Relaxed structures: F-43m BAs(110) on Fm-3m CdF2(111)

4 cells of BAs(110) on 5 of CdF2(111), with [1-10] along [1-21]; the film is strained by −0.6% and −2.6% in the plane and +0.4% along its normal. The learned potential PET-MAD placed the film on the substrate, for up to three pairs of terminations. DFT then relaxed up to 6 Å on each side of the interface, with the rest of the substrate held and the rest of the film rigid, and the same atoms of each slab alone.

The interface (56 As, 56 B, 30 Cd and 60 F atoms), relaxed in r2SCAN+rVV10:
202
Lattice="0 6.5872 0 -9.5078 -3.2936 0 0 0 56" pbc="T T F"
F -9.506 -3.29 7.4
F -7.605 0.004 7.4
F -3.802 0.004 7.4
F -5.703 3.297 7.4
F -1.9 3.297 7.4
Cd -7.603 -2.194 8.178
Cd -9.504 1.1 8.178
Cd -5.701 1.1 8.178
Cd -1.898 1.1 8.178
Cd -3.8 4.394 8.178
F -9.506 -1.096 8.974
F -5.703 -1.096 8.974
F -7.604 2.197 8.974
F -3.801 2.197 8.974
F -1.899 5.491 8.974
F -7.605 -2.195 10.517
F -9.507 1.099 10.517
F -5.704 1.099 10.517
F -1.9 1.099 10.517
F -3.802 4.393 10.517
Cd -5.704 -1.098 11.28
Cd -7.606 2.196 11.28
Cd -3.803 2.196 11.28
Cd 0.001 2.196 11.28
Cd -1.901 5.489 11.28
F -7.607 0 12.062
F -3.803 0 12.062
F 0 0 12.062
F -5.705 3.293 12.062
F -1.902 3.293 12.062
F -5.705 -1.098 13.601
F -7.606 2.196 13.601
F -3.803 2.196 13.601
F 0 2.196 13.601
F -1.902 5.489 13.601
Cd -7.606 0 14.378
Cd -3.803 0 14.378
Cd 0 0 14.378
Cd -5.705 3.294 14.378
Cd -1.902 3.294 14.378
F -7.606 -2.196 15.154
F -5.705 1.098 15.154
F -1.902 1.098 15.154
F -3.803 4.391 15.154
F 0 4.391 15.154
F -7.606 0 16.707
F -3.803 0 16.707
F 0 0 16.707
F -5.705 3.294 16.707
F -1.902 3.294 16.707
Cd -7.606 -2.196 17.483
Cd -5.705 1.098 17.483
Cd -1.902 1.098 17.483
Cd -3.803 4.391 17.483
Cd 0 4.391 17.483
F -5.705 -1.098 18.259
F -7.606 2.196 18.259
F -3.803 2.196 18.259
F 0 2.196 18.259
F -1.902 5.489 18.259
F -7.574 -2.205 19.819
F -9.46 1.063 19.795
F -5.741 1.069 19.776
F -1.904 1.125 19.815
F -3.822 4.43 19.832
Cd -9.488 -1.126 20.568
Cd -5.693 -1.136 20.593
Cd -7.603 2.178 20.608
Cd -3.83 2.229 20.567
Cd -1.894 5.562 20.585
F -1.893 3.39 21.246
F -9.475 3.232 21.309
F -7.564 -0.039 21.385
F -3.856 0.13 21.367
F -5.71 3.129 21.431
F -5.455 -1.269 22.871
F -0.284 1.945 22.884
F -3.563 2.344 23.009
F -2.1 5.721 22.961
F -9.209 1.185 23.132
F -7.536 3.887 23.282
Cd -1.713 3.502 23.482
Cd -7.686 -0.42 23.589
Cd -4.063 0.212 23.704
F -6.182 1.222 23.847
Cd -0.09 6.513 23.848
Cd -5.469 3.316 23.951
F -1.729 1.726 25.178
F -1.63 4.846 25.322
F -6.391 -1.497 25.356
As -8.537 -0.007 26.286
As -3.714 0.01 26.3
As -8.514 3.328 26.295
As -3.839 3.303 26.287
B -2.56 1.688 26.373
B -2.567 4.917 26.43
B -7.284 -1.607 26.495
B -7.534 1.648 26.711
B -4.899 0.001 28.025
As -6.096 -1.639 28.128
B -0.173 0.012 28.06
As -6.08 1.656 28.081
As -1.361 1.673 28.061
B -4.905 3.311 28.061
B -0.169 3.313 28.071
As -1.368 4.946 28.102
As -3.725 0.016 29.746
B -7.282 -1.634 29.786
As -8.483 0.009 29.756
B -7.292 1.656 29.778
B -2.522 1.659 29.764
As -8.487 3.308 29.753
As -3.723 3.301 29.757
B -2.533 4.953 29.78
As -6.105 -1.634 31.457
B -4.902 0.012 31.457
B -0.148 0.012 31.457
As -6.105 1.659 31.457
As -1.351 1.659 31.457
B -4.902 3.305 31.457
B -0.148 3.305 31.457
As -1.351 4.953 31.457
B -7.279 -1.635 33.155
As -8.482 0.012 33.154
As -3.728 0.012 33.154
B -7.279 1.659 33.155
B -2.525 1.659 33.155
As -8.482 3.306 33.154
As -3.728 3.306 33.154
B -2.525 4.952 33.155
As -6.105 -1.634 34.851
B -4.902 0.012 34.852
B -0.148 0.012 34.852
As -6.105 1.659 34.851
As -1.351 1.659 34.851
B -4.902 3.305 34.852
B -0.148 3.305 34.852
As -1.351 4.953 34.851
B -7.279 -1.635 36.549
As -8.482 0.012 36.548
As -3.728 0.012 36.548
B -7.279 1.659 36.549
B -2.525 1.659 36.549
As -8.482 3.306 36.548
As -3.728 3.306 36.548
B -2.525 4.952 36.549
As -6.105 -1.634 38.245
B -4.902 0.012 38.246
B -0.148 0.012 38.246
As -6.105 1.659 38.245
As -1.351 1.659 38.245
B -4.902 3.305 38.246
B -0.148 3.305 38.246
As -1.351 4.953 38.245
B -7.279 -1.635 39.943
As -8.482 0.012 39.942
As -3.728 0.012 39.942
B -7.279 1.659 39.943
B -2.525 1.659 39.943
As -8.482 3.306 39.942
As -3.728 3.306 39.942
B -2.525 4.952 39.943
As -6.105 -1.634 41.639
B -4.902 0.012 41.64
B -0.148 0.012 41.64
As -6.105 1.659 41.639
As -1.351 1.659 41.639
B -4.902 3.305 41.64
B -0.148 3.305 41.64
As -1.351 4.953 41.639
B -7.279 -1.635 43.337
As -8.482 0.012 43.336
As -3.728 0.012 43.336
B -7.279 1.659 43.337
B -2.525 1.659 43.337
As -8.482 3.306 43.336
As -3.728 3.306 43.336
B -2.525 4.952 43.337
As -6.109 -1.633 45.033
B -4.907 0.012 45.014
B -0.153 0.012 45.014
As -6.109 1.66 45.033
As -1.355 1.66 45.033
B -4.907 3.305 45.014
B -0.153 3.305 45.014
As -1.355 4.954 45.033
B -7.284 -1.637 46.743
As -8.468 0.011 46.723
As -3.714 0.011 46.723
B -7.284 1.657 46.743
B -2.53 1.657 46.743
As -8.468 3.305 46.723
As -3.714 3.305 46.723
B -2.53 4.951 46.743
B -5.19 0.01 48.052
B -0.436 0.01 48.052
B -5.19 3.304 48.052
B -0.436 3.304 48.052
As -6.202 -1.637 48.6
As -6.202 1.657 48.6
As -1.448 1.657 48.6
As -1.448 4.95 48.6

The strained slab of F-43m BAs(110) alone (56 As and 56 B atoms), relaxed in r2SCAN+rVV10:
112
Lattice="0 6.5872 0 -9.5078 -3.2936 0 0 0 35.84" pbc="T T F"
As -8.572 0.01 6.706
As -3.818 0.01 6.706
As -8.572 3.304 6.705
As -3.818 3.303 6.706
B -7.562 -1.637 7.26
B -7.561 1.657 7.259
B -2.807 1.657 7.26
B -2.807 4.95 7.26
As -6.074 -1.637 8.591
B -4.889 0.01 8.576
B -0.135 0.01 8.576
As -6.074 1.656 8.59
As -1.32 1.656 8.591
B -4.89 3.303 8.576
B -0.136 3.303 8.576
As -1.32 4.95 8.591
B -7.27 -1.638 10.301
As -8.469 0.008 10.275
As -3.715 0.008 10.275
B -7.269 1.655 10.3
B -2.515 1.655 10.301
As -8.469 3.302 10.275
As -3.715 3.302 10.275
B -2.515 4.949 10.3
As -6.087 -1.639 11.981
B -4.884 0.008 11.981
B -0.13 0.008 11.981
As -6.087 1.655 11.981
As -1.333 1.655 11.981
B -4.884 3.301 11.981
B -0.13 3.301 11.981
As -1.333 4.949 11.981
B -7.261 -1.639 13.678
As -8.463 0.008 13.678
As -3.709 0.008 13.678
B -7.261 1.654 13.678
B -2.507 1.654 13.678
As -8.463 3.302 13.678
As -3.709 3.302 13.678
B -2.507 4.948 13.678
As -6.087 -1.639 15.375
B -4.884 0.008 15.375
B -0.13 0.008 15.375
As -6.087 1.655 15.375
As -1.333 1.655 15.375
B -4.884 3.301 15.375
B -0.13 3.301 15.375
As -1.333 4.949 15.375
B -7.261 -1.639 17.072
As -8.463 0.008 17.072
As -3.709 0.008 17.072
B -7.261 1.654 17.072
B -2.507 1.654 17.072
As -8.463 3.302 17.072
As -3.709 3.302 17.072
B -2.507 4.948 17.072
As -6.087 -1.639 18.769
B -4.884 0.008 18.769
B -0.13 0.008 18.769
As -6.087 1.655 18.769
As -1.333 1.655 18.769
B -4.884 3.301 18.769
B -0.13 3.301 18.769
As -1.333 4.949 18.769
B -7.261 -1.639 20.466
As -8.463 0.008 20.466
As -3.709 0.008 20.466
B -7.261 1.654 20.466
B -2.507 1.654 20.466
As -8.463 3.302 20.466
As -3.709 3.302 20.466
B -2.507 4.948 20.466
As -6.087 -1.639 22.163
B -4.884 0.008 22.163
B -0.13 0.008 22.163
As -6.087 1.655 22.163
As -1.333 1.655 22.163
B -4.884 3.301 22.163
B -0.13 3.301 22.163
As -1.333 4.949 22.163
B -7.261 -1.639 23.86
As -8.463 0.008 23.86
As -3.709 0.008 23.86
B -7.261 1.654 23.86
B -2.507 1.654 23.86
As -8.463 3.302 23.86
As -3.709 3.302 23.86
B -2.507 4.948 23.86
B -4.888 0.007 25.538
B -0.134 0.007 25.538
B -4.888 3.301 25.538
B -0.134 3.301 25.538
As -6.091 -1.638 25.557
As -6.091 1.656 25.557
As -1.337 1.656 25.557
As -1.337 4.95 25.557
As -8.45 0.007 27.247
As -3.696 0.007 27.247
As -8.45 3.301 27.247
As -3.696 3.301 27.247
B -7.266 -1.641 27.267
B -7.266 1.653 27.267
B -2.512 1.653 27.267
B -2.512 4.946 27.267
B -5.172 0.006 28.576
B -0.418 0.006 28.576
B -5.172 3.3 28.576
B -0.418 3.3 28.576
As -6.184 -1.641 29.124
As -6.184 1.652 29.124
As -1.43 1.652 29.124
As -1.43 4.946 29.124
